Relaxed structures: I4/mmm In(001) on P63/mcm Sc5Si3(0001)

15 cells of In(001) on 3 of Sc5Si3(0001), with [410] along [1-100]; the film is strained by +1.1% and −2.7% in the plane and +2.1% along its normal. The learned potential PET-MAD placed the film on the substrate, for up to three pairs of terminations. DFT then relaxed up to 6 Å on each side of the interface, with the rest of the substrate held and the rest of the film rigid, and the same atoms of each slab alone.

The interface (In75Sc60Si36), relaxed in r2SCAN+rVV10:
171
Lattice="0 13.6526 0 -11.8235 -6.8263 0 0 0 34.56" pbc="T T F"
Si -10.334 -4.252 6.739
Si -6.395 -2.579 6.745
Sc -8.914 -1.783 6.718
Sc -5.821 -0.001 6.706
Sc -8.916 1.789 6.709
Sc -1.033 1.789 6.709
Si -6.393 2.574 6.739
Si -10.336 4.247 6.745
Si -2.454 4.247 6.745
Sc -4.973 5.043 6.718
Sc -9.762 6.825 6.706
Sc -1.879 6.825 6.706
Sc -4.974 8.615 6.709
Si -2.452 9.401 6.739
Sc -1.032 11.869 6.718
Si -10.861 0.001 6.752
Si -2.978 0.001 6.752
Si -6.92 6.827 6.752
Sc -7.886 -4.548 7.899
Sc -3.944 2.278 7.899
Sc -7.883 4.548 7.897
Sc 0 4.548 7.897
Sc -0.003 9.104 7.899
Sc -3.942 11.374 7.897
Sc -10.852 -5.143 9.481
Si -9.428 -2.676 9.465
Sc -6.912 -1.68 9.483
Sc -9.823 0.002 9.484
Si -4.792 0.001 9.455
Sc -1.941 0.002 9.484
Sc -6.911 1.684 9.481
Si -9.429 2.678 9.458
Si -1.547 2.678 9.458
Si -5.487 4.15 9.465
Sc -10.853 5.147 9.483
Sc -2.971 5.147 9.483
Si -8.733 6.828 9.455
Sc -5.882 6.829 9.484
Si -0.851 6.828 9.455
Sc -2.969 8.51 9.481
Si -5.488 9.505 9.458
Si -1.546 10.976 9.465
Sc -7.884 -4.551 10.9
Sc -3.944 -2.275 10.899
Sc -3.942 2.275 10.9
Sc -7.886 4.552 10.899
Sc -0.003 4.552 10.899
Sc -0.001 9.101 10.9
Sc -8.847 -1.656 12.347
Sc -5.965 0.005 12.346
Sc -8.844 1.666 12.349
Sc -0.961 1.662 12.345
Sc -9.906 6.83 12.348
Sc -2.028 6.827 12.341
Sc -4.904 8.491 12.344
Si -10.264 -4.121 12.394
Si -6.325 -2.695 12.39
Si -11.007 0.004 12.393
Si -3.121 -0.002 12.395
Si -6.324 2.708 12.397
Si -10.268 4.129 12.393
Si -2.384 4.126 12.384
Sc -4.9 5.172 12.35
Si -7.06 6.831 12.382
Si -2.385 9.529 12.39
Sc -0.96 11.996 12.351
Sc -7.878 -4.549 13.822
Sc -3.934 2.276 13.822
Sc -7.887 4.564 13.818
Sc -0.014 4.553 13.821
Sc -0.011 9.109 13.825
Sc -3.941 11.376 13.83
Sc -10.856 -5.149 15.137
Si -9.467 -2.731 15.127
Sc -6.916 -1.667 15.125
Sc -9.831 0.011 15.139
Si -4.717 0.001 15.136
Sc -5.886 6.831 15.143
Sc -2.987 8.498 15.131
Sc -1.931 -0.004 15.158
Sc -6.915 1.683 15.158
Si -1.583 2.736 15.155
Si -9.475 2.752 15.153
Si -5.523 4.091 15.15
Sc -2.972 5.135 15.15
Sc -10.866 5.161 15.162
Si -8.66 6.839 15.16
Si -0.786 6.83 15.158
Si -5.525 9.569 15.176
Si -1.591 10.913 15.206
Sc -0.014 4.542 16.848
Sc -7.887 4.558 16.828
Sc -7.862 -4.52 16.858
Sc -3.964 -2.29 16.877
Sc -3.925 2.281 16.858
Sc -0.031 9.101 16.857
In -8.85 -1.657 17.582
In -5.933 0.003 17.6
In -0.928 1.61 17.625
In -8.875 1.671 17.606
In -4.925 5.192 17.622
In -9.912 6.807 17.625
In -2.081 6.894 17.611
In -4.881 8.554 17.679
In -0.999 11.898 17.752
In -10.208 -4.219 18.741
In -3.073 -0.083 18.797
In -10.989 0.025 18.833
In -6.435 2.659 18.813
In -10.32 4.186 18.795
In -2.442 4.288 18.756
In -6.995 6.859 18.81
In -6.398 -2.59 19.003
In -2.376 9.467 19.026
In -9.028 -1.299 20.619
In -0.184 -0.077 20.611
In -6.446 0.359 20.638
In -3.173 2.104 20.612
In -0.251 3.54 20.67
In -5.351 4.727 20.743
In -8.008 -4.611 20.823
In -3.91 -2.258 20.838
In -9.53 2.122 20.793
In -1.512 7.005 20.823
In -4.7 7.963 20.816
In -8.766 5.607 20.948
In -9.115 -2.717 23.163
In -5.174 -0.442 23.163
In -8.327 0.469 23.163
In -11.479 1.379 23.163
In -1.232 1.834 23.163
In -4.385 2.744 23.163
In -7.538 3.654 23.163
In -10.691 4.564 23.163
In -0.444 5.019 23.163
In -3.597 5.93 23.163
In -6.75 6.84 23.163
In -9.903 7.75 23.163
In -2.809 9.115 23.163
In -5.962 10.025 23.163
In -2.021 12.301 23.163
In -11.087 -3.863 25.529
In -7.146 -1.588 25.529
In -10.299 -0.677 25.529
In -3.205 0.688 25.529
In -6.358 1.598 25.529
In -9.511 2.508 25.529
In -2.417 3.873 25.529
In -5.57 4.784 25.529
In -8.723 5.694 25.529
In -1.628 7.059 25.529
In -4.781 7.969 25.529
In -7.934 8.879 25.529
In -0.84 10.245 25.529
In -3.993 11.155 25.529
In -0.052 13.43 25.529
In -9.116 -2.722 27.915
In -5.175 -0.447 27.915
In -8.328 0.463 27.915
In -11.481 1.374 27.915
In -1.234 1.829 27.915
In -4.387 2.739 27.915
In -7.54 3.649 27.915
In -10.693 4.559 27.915
In -0.446 5.014 27.915
In -3.599 5.924 27.915
In -6.752 6.835 27.915
In -9.905 7.745 27.915
In -2.811 9.11 27.915
In -5.963 10.02 27.915
In -2.022 12.296 27.915

The strained slab of I4/mmm In(001) alone (In75), relaxed in r2SCAN+rVV10:
75
Lattice="0 13.6526 0 -11.8235 -6.8263 0 0 0 23.04" pbc="T T F"
In -9.091 -2.665 6.767
In -5.15 -0.389 6.767
In -8.303 0.521 6.767
In -11.456 1.431 6.767
In -1.209 1.886 6.767
In -4.362 2.796 6.767
In -7.515 3.707 6.767
In -10.668 4.617 6.767
In -0.421 5.072 6.767
In -3.574 5.982 6.767
In -6.727 6.892 6.767
In -9.88 7.802 6.767
In -2.786 9.168 6.767
In -5.939 10.078 6.767
In -1.997 12.353 6.767
In -11.062 -3.803 9.154
In -7.121 -1.527 9.154
In -10.274 -0.617 9.154
In -3.18 0.748 9.154
In -6.333 1.658 9.154
In -9.486 2.568 9.154
In -2.392 3.934 9.154
In -5.545 4.844 9.154
In -8.698 5.754 9.154
In -1.604 7.119 9.154
In -4.756 8.029 9.154
In -7.909 8.94 9.154
In -0.815 10.305 9.154
In -3.968 11.215 9.154
In -0.027 13.49 9.154
In -9.089 -2.662 11.52
In -5.148 -0.386 11.52
In -8.301 0.524 11.52
In -11.454 1.434 11.52
In -1.207 1.889 11.52
In -4.36 2.799 11.52
In -7.513 3.71 11.52
In -10.665 4.62 11.52
In -0.419 5.075 11.52
In -3.571 5.985 11.52
In -6.724 6.895 11.52
In -9.877 7.805 11.52
In -2.783 9.171 11.52
In -5.936 10.081 11.52
In -1.995 12.356 11.52
In -11.061 -3.808 13.887
In -7.12 -1.532 13.887
In -10.273 -0.622 13.887
In -3.179 0.743 13.887
In -6.332 1.653 13.887
In -9.485 2.564 13.887
In -2.391 3.929 13.887
In -5.544 4.839 13.887
In -8.697 5.749 13.887
In -1.603 7.114 13.887
In -4.755 8.025 13.887
In -7.908 8.935 13.887
In -0.814 10.3 13.887
In -3.967 11.21 13.887
In -0.026 13.486 13.887
In -9.091 -2.667 16.273
In -5.149 -0.391 16.273
In -8.302 0.519 16.273
In -11.455 1.429 16.273
In -1.208 1.884 16.273
In -4.361 2.794 16.273
In -7.514 3.704 16.273
In -10.667 4.615 16.273
In -0.42 5.07 16.273
In -3.573 5.98 16.273
In -6.726 6.89 16.273
In -9.879 7.8 16.273
In -2.785 9.165 16.273
In -5.938 10.076 16.273
In -1.996 12.351 16.273

The interface (In75Sc60Si36), relaxed in r2SCAN+rVV10:
171
Lattice="0 13.6526 0 -11.8235 -6.8263 0 0 0 35.84" pbc="T T F"
Sc -3.941 -2.27 6.891
Sc -7.882 4.556 6.891
Sc 0 4.557 6.891
Si -10.357 -4.112 8.222
Si -6.259 -2.627 8.231
Si -10.964 -0.09 8.226
Si -3.081 -0.09 8.226
Si -6.416 2.714 8.222
Si -10.201 4.199 8.231
Si -2.318 4.199 8.231
Si -7.022 6.736 8.226
Si -2.475 9.54 8.222
Sc -8.839 -1.722 8.424
Sc -5.913 0.031 8.416
Sc -8.894 1.692 8.426
Sc -1.011 1.692 8.426
Sc -4.898 5.104 8.424
Sc -9.854 6.858 8.416
Sc -1.972 6.858 8.416
Sc -4.952 8.518 8.426
Sc -0.957 11.93 8.424
Sc -7.884 -4.551 9.533
Sc -3.943 2.276 9.533
Sc -0.002 9.102 9.533
Sc -11.82 -2.276 9.739
Sc -7.879 4.551 9.739
Sc -3.938 11.377 9.739
Si -9.402 -2.683 11.123
Sc -6.911 -1.671 11.149
Si -4.796 0.025 11.119
Si -9.444 2.661 11.12
Si -1.562 2.661 11.12
Si -5.461 4.143 11.123
Sc -10.852 5.156 11.149
Sc -2.97 5.156 11.149
Si -8.738 6.851 11.119
Si -0.855 6.851 11.119
Si -5.503 9.487 11.12
Si -1.52 10.97 11.123
Sc -10.858 -5.148 11.15
Sc -9.815 -0.002 11.15
Sc -1.933 -0.002 11.15
Sc -6.917 1.678 11.15
Sc -5.874 6.824 11.15
Sc -2.976 8.504 11.15
Sc -7.882 -4.551 12.56
Sc -3.941 -2.275 12.56
Sc -3.941 2.275 12.56
Sc -7.882 4.551 12.56
Sc 0 4.551 12.56
Sc 0 9.102 12.56
Si -10.272 -4.121 14.033
Sc -8.828 -1.667 13.994
Si -10.99 -0.014 14.018
Sc -5.965 0.007 14.034
Si -3.111 -0.011 14.028
Sc -8.846 1.67 13.982
Sc -0.963 1.661 13.987
Si -2.369 4.139 14.026
Sc -4.893 5.158 13.99
Sc -9.903 6.836 13.979
Sc -2.011 6.839 13.977
Sc -4.906 8.483 14.01
Si -2.397 9.536 14.043
Sc -0.953 11.984 13.989
Si -6.31 -2.7 14.065
Si -6.327 2.712 14.076
Si -10.252 4.132 14.052
Si -7.063 6.811 14.062
Sc -0.009 9.081 15.438
Sc -3.966 -2.256 15.522
Sc -3.921 2.256 15.458
Sc -0.01 4.562 15.549
Sc -7.865 9.095 15.456
Sc -7.876 4.557 15.592
Sc -10.857 -5.117 16.729
Si -9.405 -2.749 16.72
Sc -9.843 -0.026 16.708
Sc -10.857 5.145 16.731
Sc -2.942 5.153 16.697
Si -1.518 10.907 16.737
Sc -1.95 -0.012 16.787
Si -4.757 0.082 16.813
Sc -6.927 1.724 16.8
Si -9.514 2.672 16.754
Si -1.601 2.676 16.762
Si -5.427 4.083 16.759
Sc -5.893 6.816 16.84
Si -8.701 6.874 16.78
Si -0.804 6.877 16.807
Sc -2.975 8.534 16.761
Si -5.554 9.53 16.798
Sc -6.923 -1.687 16.98
Sc -11.704 2.254 18.537
Sc -7.931 9.062 18.521
In -3.798 -2.094 18.551
Sc -3.893 2.338 18.551
In -0.885 4.395 18.934
In -10.198 7.073 19.239
In -9.764 -2.132 19.33
In -6.06 0.245 19.324
In -9.412 4.14 19.267
In -4.353 5.313 19.303
In -4.747 8.547 19.337
In -0.835 11.896 19.341
In -9.027 0.855 19.379
In -1.217 1.285 19.436
In -2.022 7.183 19.36
In -6.638 3.324 19.501
In -7.171 6.423 19.701
In -6.63 -2.457 20.14
In -1.536 9.655 21.309
In -9.533 -4.505 21.366
In -11.735 -0.544 21.58
In -4.229 0.671 21.587
In -10.406 2.478 21.689
In -4.088 11.085 21.66
In -3.728 3.689 21.765
In -6.459 8.554 21.826
In -0.668 3.043 21.892
In -1.343 -0.354 22.013
In -7.418 1.606 21.968
In -10.018 5.76 22.006
In -3.418 7.032 22.006
In -8.605 -1.426 22.142
In -6.864 4.879 22.172
In -11.308 -5.799 24.27
In -7.366 -3.524 24.27
In -10.52 -2.614 24.27
In -3.425 -1.248 24.27
In -6.578 -0.338 24.27
In -9.731 0.572 24.27
In -2.637 1.937 24.27
In -5.79 2.847 24.27
In -8.943 3.758 24.27
In -1.849 5.123 24.27
In -5.002 6.033 24.27
In -8.155 6.943 24.27
In -1.061 8.309 24.27
In -4.214 9.219 24.27
In -0.273 11.494 24.27
In -9.339 -4.67 26.636
In -5.398 -2.394 26.636
In -8.551 -1.484 26.636
In -11.704 -0.574 26.636
In -1.457 -0.119 26.636
In -4.609 0.791 26.636
In -7.762 1.701 26.636
In -10.915 2.612 26.636
In -0.668 3.067 26.636
In -3.821 3.977 26.636
In -6.974 4.887 26.636
In -10.127 5.797 26.636
In -3.033 7.163 26.636
In -6.186 8.073 26.636
In -2.245 10.348 26.636
In -11.309 -5.804 29.022
In -7.368 -3.529 29.022
In -10.521 -2.619 29.022
In -3.427 -1.254 29.022
In -6.58 -0.343 29.022
In -9.733 0.567 29.022
In -2.639 1.932 29.022
In -5.792 2.842 29.022
In -8.944 3.752 29.022
In -1.85 5.118 29.022
In -5.003 6.028 29.022
In -8.156 6.938 29.022
In -1.062 8.303 29.022
In -4.215 9.213 29.022
In -0.274 11.489 29.022

The interface (In75Sc60Si36), relaxed in r2SCAN+rVV10:
171
Lattice="0 13.6526 0 -11.8235 -6.8263 0 0 0 35.84" pbc="T T F"
Sc -7.88 -4.548 6.887
Sc -11.818 -2.268 6.886
Sc -3.936 -2.268 6.886
Sc -11.821 2.278 6.887
Sc -3.939 2.278 6.887
Sc -7.877 4.558 6.886
Si -10.242 -4.091 8.223
Si -6.298 -2.735 8.222
Si -11.037 0.002 8.225
Si -3.154 0.002 8.225
Si -6.301 2.735 8.223
Si -10.239 4.091 8.222
Si -2.357 4.091 8.222
Si -7.096 6.829 8.225
Si -2.36 9.561 8.223
Sc -8.845 -1.672 8.492
Sc -5.95 -0.001 8.488
Sc -8.844 1.673 8.493
Sc -0.962 1.673 8.493
Sc -4.904 5.154 8.492
Sc -9.891 6.826 8.488
Sc -2.009 6.826 8.488
Sc -4.903 8.499 8.493
Sc -0.963 11.98 8.492
Sc -7.881 -4.55 9.756
Sc -11.821 -2.276 9.755
Sc -11.822 2.276 9.756
Sc -3.94 2.276 9.756
Sc -7.88 4.55 9.755
Sc -3.939 11.377 9.755
Si -9.424 -2.675 11.205
Si -4.792 0.001 11.203
Si -9.425 2.675 11.202
Si -1.543 2.675 11.202
Si -5.483 4.151 11.205
Si -8.733 6.828 11.203
Si -0.851 6.828 11.203
Si -5.484 9.502 11.202
Si -1.542 10.978 11.205
Sc -10.857 -5.156 11.255
Sc -6.918 -1.666 11.255
Sc -9.806 0.001 11.257
Sc -1.924 0.001 11.257
Sc -6.916 1.67 11.255
Sc -10.859 5.16 11.255
Sc -2.976 5.16 11.255
Sc -5.865 6.828 11.257
Sc -2.975 8.496 11.255
Sc -3.93 -2.27 12.664
Sc -11.817 2.282 12.686
Sc -3.932 2.275 12.669
Sc -7.894 4.546 12.684
Sc -0.005 4.542 12.667
Sc -7.894 9.093 12.662
Si -10.273 -4.133 14.134
Si -6.324 -2.703 14.125
Sc -8.853 -1.671 14.086
Si -11.015 -0.013 14.148
Sc -5.953 0.005 14.088
Si -3.112 0.006 14.135
Sc -8.831 1.639 14.099
Sc -0.958 1.659 14.12
Si -6.306 2.706 14.147
Si -2.385 4.129 14.114
Sc -4.895 5.167 14.114
Sc -9.912 6.807 14.125
Si -7.061 6.827 14.127
Sc -2.028 6.823 14.116
Sc -4.908 8.498 14.085
Si -2.381 9.531 14.139
Sc -0.945 11.99 14.125
Si -10.248 4.095 14.213
Sc -7.903 -4.532 15.569
Sc -3.951 -2.245 15.571
Sc -3.904 2.296 15.595
Sc -0.039 4.522 15.593
Sc -7.822 4.558 15.646
Sc -0.032 9.053 15.646
Si -9.435 2.696 16.676
Si -5.503 9.527 16.741
Si -9.432 -2.648 16.778
Sc -6.918 -1.681 16.843
Si -4.827 0.017 16.773
Si -8.701 6.837 16.77
Si -1.577 10.949 16.76
Si -1.523 2.63 16.875
Si -5.467 4.147 16.852
Sc -5.918 6.843 16.89
Si -0.847 6.803 16.855
Sc -2.962 8.548 16.907
Sc -10.83 -5.132 16.991
Sc -9.852 0.022 16.977
Sc -1.977 -0.022 17.013
Sc -6.917 1.725 16.973
Sc -10.829 5.1 17.015
Sc -2.928 5.077 17.071
In -7.936 -4.317 18.585
In -11.683 -2.431 18.608
In -4.124 -2.099 18.59
In -3.903 2.069 18.614
In -7.701 -0.272 19.317
In -9.641 3.072 19.329
In -0.06 0.094 19.402
In -8.764 6.226 19.417
In -4.838 8.403 19.437
In -0.984 10.663 19.402
In -5.456 5.345 19.494
In -1.891 7.375 19.494
In -10.639 0.103 19.992
In -6.61 2.473 20.013
In -2.518 4.357 20.125
In -10.347 -4.407 20.498
In -2.824 -0.067 20.484
In -6.365 -2.626 20.658
In -7.366 8.162 21.622
In -3.342 10.533 21.637
In -1.288 2.209 21.834
In -9.208 -2.019 21.902
In -5.471 0.134 21.894
In -7.894 4.704 21.881
In -0.115 9.202 21.884
In -8.707 1.418 22.037
In -11.091 5.63 21.98
In -4.006 6.974 22.007
In -4.677 3.555 22.072
In -0.713 5.844 22.066
In -8.262 -3.867 24.243
In -11.415 -2.957 24.243
In -4.321 -1.592 24.243
In -7.474 -0.681 24.243
In -10.627 0.229 24.243
In -0.38 0.684 24.243
In -3.533 1.594 24.243
In -6.686 2.504 24.243
In -9.838 3.414 24.243
In -2.744 4.78 24.243
In -5.897 5.69 24.243
In -9.05 6.6 24.243
In -1.956 7.965 24.243
In -5.109 8.875 24.243
In -1.168 11.151 24.243
In -10.234 -5.013 26.61
In -6.293 -2.737 26.61
In -9.446 -1.827 26.61
In -2.352 -0.462 26.61
In -5.505 0.448 26.61
In -8.658 1.358 26.61
In -11.811 2.268 26.61
In -1.564 2.724 26.61
In -4.717 3.634 26.61
In -7.87 4.544 26.61
In -11.023 5.454 26.61
In -0.775 5.909 26.61
In -3.928 6.819 26.61
In -7.081 7.729 26.61
In -3.14 10.005 26.61
In -8.263 -3.872 28.996
In -11.416 -2.962 28.996
In -4.322 -1.597 28.996
In -7.475 -0.687 28.996
In -10.628 0.224 28.996
In -0.381 0.679 28.996
In -3.534 1.589 28.996
In -6.687 2.499 28.996
In -9.84 3.409 28.996
In -2.746 4.774 28.996
In -5.899 5.685 28.996
In -9.052 6.595 28.996
In -1.958 7.96 28.996
In -5.111 8.87 28.996
In -1.169 11.146 28.996
